Relaxed point defects in TaNb3C4 (Cmmm)

Each is one defect in a periodic cell, named by the atoms that it adds and removes. Nearby atoms may have rearranged, and its site needn't be the most stable one. Unless it was free, the lattice is the bulk crystal's, which may come from another functional.

Bi in place of one C atom (BiC35Nb27Ta9), relaxed in r2SCAN:
72
Lattice="0 8.9537 -3.1667 0 0 -9.5 -9.4959 4.4769 0" pbc="T T T"
Nb -4.713 6.708 -11.083
Nb -1.586 6.718 -11.063
C -7.885 8.943 -11.081
C -4.766 8.953 -11.082
C -1.574 8.959 -11.088
Nb -7.909 11.188 -11.097
Nb -4.782 11.202 -11.081
C -3.183 2.246 -9.503
Bi 0.001 2.26 -9.503
Nb -6.33 4.49 -9.507
Ta -3.16 4.454 -9.494
Nb -0.026 4.818 -9.489
C -6.312 6.724 -9.496
C -3.164 6.709 -9.499
Ta -6.351 8.941 -9.502
Nb -3.2 8.968 -9.485
C -6.357 11.182 -9.502
C -9.476 11.342 -9.498
C -7.918 4.48 -7.918
C -4.732 4.481 -7.917
C -1.61 4.488 -7.908
Nb -4.707 6.706 -7.924
Nb -1.572 6.751 -7.919
C -4.788 8.944 -7.918
C -7.891 8.968 -7.909
C -1.57 8.964 -7.912
Nb -7.924 11.226 -7.897
Nb -4.732 11.18 -7.918
Nb -1.817 2.225 -7.688
Nb -7.678 6.705 -7.686
Nb -3.182 8.951 -6.352
Ta -0.007 0.007 -6.342
C -3.28 2.257 -6.261
Nb -6.312 4.481 -6.32
Ta -3.184 4.48 -6.328
Nb -0.002 4.483 -6.348
C -9.493 6.721 -6.318
C -6.219 6.74 -6.261
C -3.14 6.7 -6.338
C 0 6.727 -6.335
Ta -6.311 8.964 -6.318
C -6.356 11.183 -6.331
Ta -9.495 13.421 -6.322
Nb -1.609 2.236 -4.761
C -1.61 4.466 -4.753
Nb -4.764 6.729 -4.75
Nb -1.569 6.679 -4.771
C -7.887 8.943 -4.753
C -1.569 8.931 -4.755
C -4.745 8.969 -4.751
Nb -7.925 11.153 -4.751
C -7.923 4.488 -4.746
C -4.729 4.48 -4.75
Nb -7.888 6.716 -4.741
Nb -4.795 11.208 -4.746
C -0.001 2.202 -3.18
C -3.278 2.255 -3.24
Nb -6.312 4.484 -3.174
Ta -3.183 4.486 -3.178
C -0.018 6.593 -3.166
C -6.215 6.74 -3.241
C -3.138 6.698 -3.163
Nb -9.487 8.95 -3.152
Ta -6.298 8.952 -3.178
Nb -3.149 8.965 -3.165
C -6.333 11.172 -3.165
Ta -9.478 13.11 -3.176
Nb -1.82 2.205 -1.816
Nb -7.67 6.686 -1.808
C -7.925 4.456 -1.589
C -4.725 4.475 -1.583
C -1.617 4.469 -1.585

P in place of one Ta atom (C36Nb27PTa8), relaxed in r2SCAN:
72
Lattice="0 8.9537 -3.1667 0 0 -9.5 -9.4959 4.4769 0" pbc="T T T"
Nb -1.563 6.74 -11.095
C -7.898 8.951 -11.081
C -4.761 8.957 -11.079
C -1.557 8.956 -11.086
Nb -7.935 11.141 -11.108
C -3.158 2.248 -9.498
Nb -6.262 4.471 -9.502
Ta -3.146 4.486 -9.505
Nb 0.001 4.494 -9.495
P -9.14 4.724 -9.495
C -9.477 6.553 -9.498
C -6.328 6.734 -9.5
C -3.162 6.704 -9.5
Nb -3.188 8.947 -9.468
Ta -0.04 8.948 -9.482
Ta -6.336 8.973 -9.5
C -9.492 11.196 -9.504
C -6.337 11.192 -9.502
C -8.022 4.489 -8.029
Nb -1.617 2.205 -7.894
Nb -4.758 2.254 -7.917
C -4.718 4.478 -7.908
C -1.596 4.47 -7.918
Nb -4.749 6.701 -7.919
Nb -1.578 6.721 -7.914
Nb -7.883 6.753 -7.879
C -1.585 8.949 -7.915
C -7.9 8.965 -7.92
C -4.786 8.954 -7.916
Nb -7.915 11.197 -7.914
Nb -3.179 8.954 -6.367
C -0.002 2.222 -6.334
C -3.174 2.25 -6.327
Nb -6.322 4.478 -6.32
Ta -3.157 4.487 -6.341
Nb -0.002 4.472 -6.336
C -6.324 6.732 -6.326
C -3.165 6.706 -6.327
C 0 6.729 -6.325
Ta -6.34 8.969 -6.334
Ta -0.031 8.955 -6.349
C -6.337 11.19 -6.329
Nb -1.58 2.228 -4.75
Nb -4.774 6.718 -4.753
C -4.762 8.956 -4.753
C -1.565 8.955 -4.751
Nb -4.735 2.251 -4.748
C -7.925 4.474 -4.75
C -4.738 4.483 -4.75
C -1.6 4.475 -4.745
Nb -7.91 6.713 -4.746
Nb -1.564 6.744 -4.728
C -7.899 8.943 -4.746
Nb -7.931 11.156 -4.731
C -3.175 2.249 -3.172
C -0.001 2.213 -3.164
Nb -6.315 4.479 -3.173
Ta -3.159 4.476 -3.151
C -6.321 6.73 -3.17
C -3.156 6.706 -3.169
Nb -9.492 8.91 -3.164
Ta -6.322 8.955 -3.164
Nb -3.134 8.95 -3.159
C -9.492 11.211 -3.167
C -6.332 11.177 -3.167
Nb -4.745 2.25 -1.576
Nb -1.61 2.204 -1.608
C -4.718 4.478 -1.589
C -1.591 4.47 -1.582
Nb -4.74 6.71 -1.585
Nb -7.877 6.763 -1.612
C -8.025 4.489 -1.465

P in place of one Nb atom (C36Nb26PTa9), relaxed in r2SCAN:
72
Lattice="0 8.9537 -3.1667 0 0 -9.5 -9.4959 4.4769 0" pbc="T T T"
Nb -1.577 6.714 -11.063
C -7.895 8.941 -11.08
C -4.759 8.952 -11.087
C -1.558 8.957 -11.085
Nb -7.906 11.151 -11.084
C -3.16 2.253 -9.504
Nb -6.34 4.438 -9.483
Ta -9.477 4.501 -9.48
Ta -3.164 4.481 -9.494
Nb -0.026 4.455 -9.531
C -9.48 6.709 -9.49
C -3.157 6.702 -9.508
Ta -6.294 9 -9.527
Nb -3.155 8.952 -9.501
C -9.486 11.2 -9.499
C -6.337 11.177 -9.497
C -6.437 6.739 -9.37
Nb -4.741 2.238 -7.911
Nb -1.552 2.238 -7.909
C -7.923 4.492 -7.916
C -4.729 4.475 -7.917
C -1.594 4.475 -7.915
Nb -4.678 6.716 -7.92
Nb -1.572 6.726 -7.922
P -7.575 6.955 -7.91
C -7.879 8.794 -7.915
C -4.762 8.961 -7.916
C -1.559 8.957 -7.918
Nb -7.913 11.207 -7.912
C -6.435 6.739 -6.457
Nb -6.343 4.424 -6.355
C -3.158 2.255 -6.328
Ta -9.474 4.494 -6.346
Ta -3.175 4.485 -6.334
Nb -0.034 4.456 -6.304
C -9.472 6.708 -6.348
C -3.157 6.704 -6.322
Nb -3.163 8.943 -6.335
Ta -6.299 8.991 -6.299
C -9.492 11.201 -6.336
C -6.336 11.187 -6.338
Nb -4.757 2.259 -4.753
C -7.927 4.467 -4.753
C -4.734 4.489 -4.75
Nb -1.573 6.726 -4.76
C -7.895 8.952 -4.752
Nb -7.914 11.188 -4.75
Nb -1.6 2.231 -4.725
C -1.61 4.476 -4.744
Nb -7.956 6.713 -4.722
Nb -4.744 6.714 -4.739
C -4.761 8.955 -4.743
C -1.564 8.958 -4.742
Ta 0 0.002 -3.164
C -0.023 2.219 -3.164
C -3.184 2.252 -3.166
Nb -6.331 4.48 -3.164
Ta -3.154 4.486 -3.165
C -6.322 6.725 -3.167
C -3.178 6.707 -3.167
C 0 6.728 -3.161
Nb -9.49 8.944 -3.166
Ta -6.33 8.953 -3.164
Nb -3.19 8.959 -3.17
C -6.335 11.169 -3.162
Nb -1.588 2.239 -1.613
Nb -4.762 2.254 -1.583
C -7.931 4.476 -1.576
C -4.735 4.487 -1.58
C -1.611 4.474 -1.587
Nb -7.943 6.719 -1.608
Nb -4.735 6.716 -1.587

P in place of one C atom (C35Nb27PTa9), relaxed in r2SCAN:
72
Lattice="0 8.9537 -3.1667 0 0 -9.5 -9.4959 4.4769 0" pbc="T T T"
Nb -4.747 6.713 -11.079
Nb -1.566 6.714 -11.073
C -7.883 8.955 -11.083
C -4.763 8.956 -11.082
C -1.567 8.953 -11.083
Nb -7.922 11.193 -11.085
C -3.175 2.252 -9.499
Nb -6.324 4.487 -9.503
Ta -3.164 4.47 -9.496
Nb -0.001 4.656 -9.495
P -9.492 6.722 -9.5
C -6.313 6.731 -9.498
C -3.161 6.707 -9.496
Ta 0 8.948 -9.499
Ta -6.332 8.952 -9.499
Nb -3.171 8.964 -9.497
C -6.334 11.182 -9.498
C -9.486 11.267 -9.498
Nb -4.742 2.244 -7.916
C -7.922 4.475 -7.916
C -4.727 4.481 -7.914
C -1.605 4.487 -7.911
Nb -4.749 6.712 -7.922
Nb -1.554 6.723 -7.91
C -7.884 8.964 -7.912
C -4.769 8.952 -7.914
C -1.564 8.957 -7.913
Nb -7.93 11.201 -7.908
Nb -1.716 2.24 -7.806
Nb -7.774 6.713 -7.805
C -3.208 2.257 -6.297
Nb -6.325 4.482 -6.331
Ta -3.169 4.481 -6.331
C -9.492 6.709 -6.322
C -6.281 6.735 -6.298
C -3.155 6.704 -6.335
Nb -9.492 8.955 -6.338
Ta -6.322 8.959 -6.327
Nb -3.163 8.957 -6.335
C -9.492 11.207 -6.333
C -6.334 11.182 -6.331
Nb -1.599 2.24 -4.752
C -1.602 4.476 -4.75
Nb -1.56 6.704 -4.758
C -1.565 8.942 -4.751
C -7.886 8.954 -4.75
C -4.756 8.962 -4.751
Nb -7.934 11.182 -4.757
Nb -4.709 2.233 -4.747
C -7.926 4.481 -4.747
C -4.726 4.48 -4.749
Nb -7.891 6.717 -4.748
Nb -4.779 6.723 -4.75
C -3.208 2.256 -3.201
Ta -9.492 4.479 -3.163
Nb -6.322 4.484 -3.165
Ta -3.167 4.484 -3.167
C -9.492 6.697 -3.174
C -6.281 6.735 -3.201
C -3.154 6.703 -3.165
C -0.002 6.669 -3.165
Nb -9.489 8.962 -3.163
Ta -6.316 8.955 -3.169
Nb -3.157 8.962 -3.165
C -6.328 11.178 -3.167
Ta -9.49 13.263 -3.168
Nb -1.717 2.227 -1.693
Nb -7.769 6.701 -1.689
Nb -4.743 2.247 -1.576
C -7.924 4.464 -1.585
C -4.725 4.478 -1.584
C -1.607 4.48 -1.584

Cr in place of one Ta atom (C36CrNb27Ta8, net moment 2 μB), relaxed in r2SCAN:
72
Lattice="0 8.9537 -3.1667 0 0 -9.5 -9.4959 4.4769 0" pbc="T T T"
Nb -1.569 6.734 -11.097
C -7.897 8.955 -11.082
C -4.763 8.955 -11.085
C -1.547 8.956 -11.103
Nb -7.925 11.212 -11.099
C 0 2.2 -9.5
C -3.163 2.25 -9.501
Nb -6.352 4.477 -9.502
Ta -3.16 4.484 -9.503
Nb 0 4.514 -9.504
C -6.333 6.727 -9.501
C -3.163 6.704 -9.503
C 0 6.733 -9.502
Nb -3.187 8.949 -9.48
Ta -0.003 8.945 -9.517
Ta -6.333 8.959 -9.499
C -6.335 11.182 -9.505
Nb -4.748 2.243 -7.914
Nb -1.571 2.225 -7.931
C -7.949 4.479 -7.935
C -4.733 4.476 -7.918
C -1.599 4.473 -7.917
Nb -7.926 6.702 -7.929
Nb -4.752 6.706 -7.913
Nb -1.589 6.715 -7.916
C -7.9 8.95 -7.919
C -4.772 8.951 -7.917
C -1.563 8.953 -7.916
Nb -7.912 11.191 -7.915
Nb -3.184 8.957 -6.357
C -3.16 2.247 -6.337
C 0 2.22 -6.335
Nb -6.312 4.474 -6.31
Ta -3.164 4.477 -6.329
Nb 0 4.477 -6.333
C -6.336 6.725 -6.335
C -3.16 6.706 -6.332
C 0 6.733 -6.332
Ta -6.332 8.954 -6.338
C -6.336 11.183 -6.329
Nb -1.584 2.239 -4.751
C -7.933 4.477 -4.75
Nb -7.907 6.716 -4.751
Nb -4.744 6.725 -4.753
Nb -4.747 11.187 -4.752
Nb -4.748 2.238 -4.75
C -4.724 4.48 -4.749
C -1.596 4.481 -4.747
Nb -1.569 6.728 -4.738
C -7.897 8.958 -4.749
C -4.763 8.955 -4.749
C -1.547 8.952 -4.731
Nb -7.925 11.206 -4.736
C -3.161 2.249 -3.162
C 0 2.22 -3.165
Nb 0 4.44 -3.163
Nb -6.308 4.482 -3.186
Ta -3.163 4.471 -3.167
C -6.333 6.726 -3.164
C -3.163 6.704 -3.165
C 0 6.754 -3.167
Ta -6.336 8.947 -3.164
Nb -3.144 8.954 -3.164
C -6.332 11.181 -3.166
Ta -9.493 4.486 -3.149
Nb -1.57 2.219 -1.568
C -7.949 4.475 -1.564
C -4.733 4.475 -1.582
C -1.599 4.476 -1.585
Nb -7.927 6.697 -1.57
Nb -4.748 6.715 -1.583
Cr 0 0 0

Cr in place of one Nb atom (C36CrNb26Ta9, net moment 2 μB), relaxed in r2SCAN:
72
Lattice="0 8.9537 -3.1667 0 0 -9.5 -9.4959 4.4769 0" pbc="T T T"
Nb -1.58 6.709 -11.081
C -7.895 8.95 -11.081
C -4.77 8.95 -11.081
C -1.563 8.955 -11.083
Nb -7.91 11.157 -11.082
Nb -4.751 11.183 -11.081
C -3.159 2.252 -9.5
Ta -9.483 4.488 -9.49
Nb -6.337 4.484 -9.489
Ta -3.165 4.473 -9.5
C -9.467 6.703 -9.472
C -6.36 6.725 -9.47
C -3.17 6.701 -9.5
Nb -9.489 8.942 -9.487
Ta -6.343 8.939 -9.487
Nb -3.165 8.954 -9.5
C -9.493 11.206 -9.503
C -6.334 11.178 -9.497
Nb -1.566 2.24 -7.913
C -7.93 4.518 -7.917
C -4.731 4.477 -7.916
C -1.6 4.477 -7.917
Cr -7.913 6.715 -7.917
Nb -4.765 6.714 -7.92
Nb -1.58 6.724 -7.919
C -7.897 8.913 -7.917
C -4.768 8.952 -7.917
C -1.56 8.957 -7.919
Nb -7.917 11.228 -7.918
C -9.467 6.706 -6.363
C -6.359 6.727 -6.362
C -3.16 2.253 -6.333
Ta -9.484 4.491 -6.346
Nb -6.337 4.489 -6.346
Ta -3.166 4.48 -6.333
C -3.171 6.702 -6.333
Nb -9.49 8.947 -6.344
Ta -6.344 8.942 -6.344
Nb -3.169 8.946 -6.33
Ta -0.006 8.951 -6.331
C -9.493 11.203 -6.334
C -6.335 11.173 -6.337
Nb -4.751 2.244 -4.752
C -7.931 4.481 -4.752
C -4.732 4.48 -4.754
C -1.598 4.473 -4.753
Nb -7.918 6.704 -4.759
C -7.895 8.949 -4.752
C -4.771 8.948 -4.753
Nb -4.752 11.19 -4.751
Nb -1.598 2.233 -4.736
Nb -4.737 6.712 -4.731
Nb -1.579 6.717 -4.749
C -1.56 8.959 -4.747
Nb -7.913 11.192 -4.75
C 0 2.225 -3.166
C -3.168 2.25 -3.167
Nb -6.329 4.472 -3.165
Ta -3.165 4.477 -3.167
Nb -0.001 4.481 -3.169
C -6.331 6.728 -3.167
C -3.163 6.704 -3.167
Ta -6.324 8.956 -3.169
Nb -3.161 8.962 -3.17
C -9.491 11.211 -3.163
C -6.333 11.182 -3.166
Nb -1.594 2.242 -1.602
C -7.931 4.482 -1.582
C -4.732 4.481 -1.58
C -1.598 4.474 -1.58
Nb -7.909 6.726 -1.574
Nb -4.732 6.721 -1.597

Cr in place of one C atom (C35CrNb27Ta9), relaxed in r2SCAN:
72
Lattice="0 8.9537 -3.1667 0 0 -9.5 -9.4959 4.4769 0" pbc="T T T"
Nb -4.727 6.716 -11.084
Nb -1.604 6.715 -11.094
C -1.584 8.93 -11.064
C -7.873 8.977 -11.105
C -4.766 8.953 -11.083
Nb -7.891 11.202 -11.078
Nb -4.766 11.191 -11.079
C -3.208 2.25 -9.498
Nb -6.35 4.494 -9.496
Ta -3.137 4.457 -9.504
C -6.289 6.722 -9.502
C -3.162 6.699 -9.496
Cr -9.494 6.788 -9.507
C -0.005 6.768 -9.495
Ta -6.365 8.931 -9.493
Nb -3.188 8.952 -9.507
Nb -9.489 9.099 -9.493
C -6.331 11.173 -9.503
Nb -1.649 2.231 -7.858
C -7.913 4.451 -7.902
C -4.727 4.478 -7.924
C -1.621 4.506 -7.896
Nb -7.847 6.696 -7.859
Nb -4.739 6.712 -7.917
Nb -1.593 6.727 -7.897
C -7.88 8.981 -7.893
C -4.767 8.954 -7.921
C -1.565 8.954 -7.917
Nb -7.891 11.212 -7.913
Nb -4.784 11.192 -7.918
Ta -9.488 4.506 -6.355
Nb -9.494 8.931 -6.363
C -0.002 2.229 -6.303
C -3.184 2.25 -6.319
Nb -6.319 4.472 -6.318
Ta -3.17 4.482 -6.328
C -6.313 6.728 -6.318
C -3.163 6.702 -6.338
C -0.001 6.725 -6.334
Nb -3.171 8.943 -6.319
Ta -6.327 8.96 -6.346
C -6.334 11.177 -6.326
C -4.728 4.476 -4.75
C -1.591 4.473 -4.751
Nb -7.918 6.711 -4.753
Nb -1.6 6.703 -4.75
C -1.575 8.925 -4.77
Nb -7.908 11.187 -4.766
Nb -4.76 11.187 -4.75
Nb -1.577 2.236 -4.748
C -7.941 4.478 -4.746
Nb -4.711 6.715 -4.749
C -7.899 8.951 -4.748
C -4.766 8.95 -4.746
C -3.184 2.247 -3.183
Nb -6.323 4.464 -3.18
Ta -3.176 4.478 -3.175
C -9.494 6.693 -3.197
C -6.31 6.724 -3.184
C -3.165 6.703 -3.164
Ta -0.009 8.86 -3.17
Ta -6.314 8.952 -3.159
Nb -3.139 8.968 -3.178
C -9.491 11.177 -3.169
C -6.334 11.18 -3.171
Ta 0 0.016 -3.146
Nb -0.009 4.446 -3.131
Nb -1.655 2.23 -1.645
C -7.912 4.445 -1.601
C -4.732 4.474 -1.576
C -1.623 4.5 -1.601
Nb -7.838 6.693 -1.648
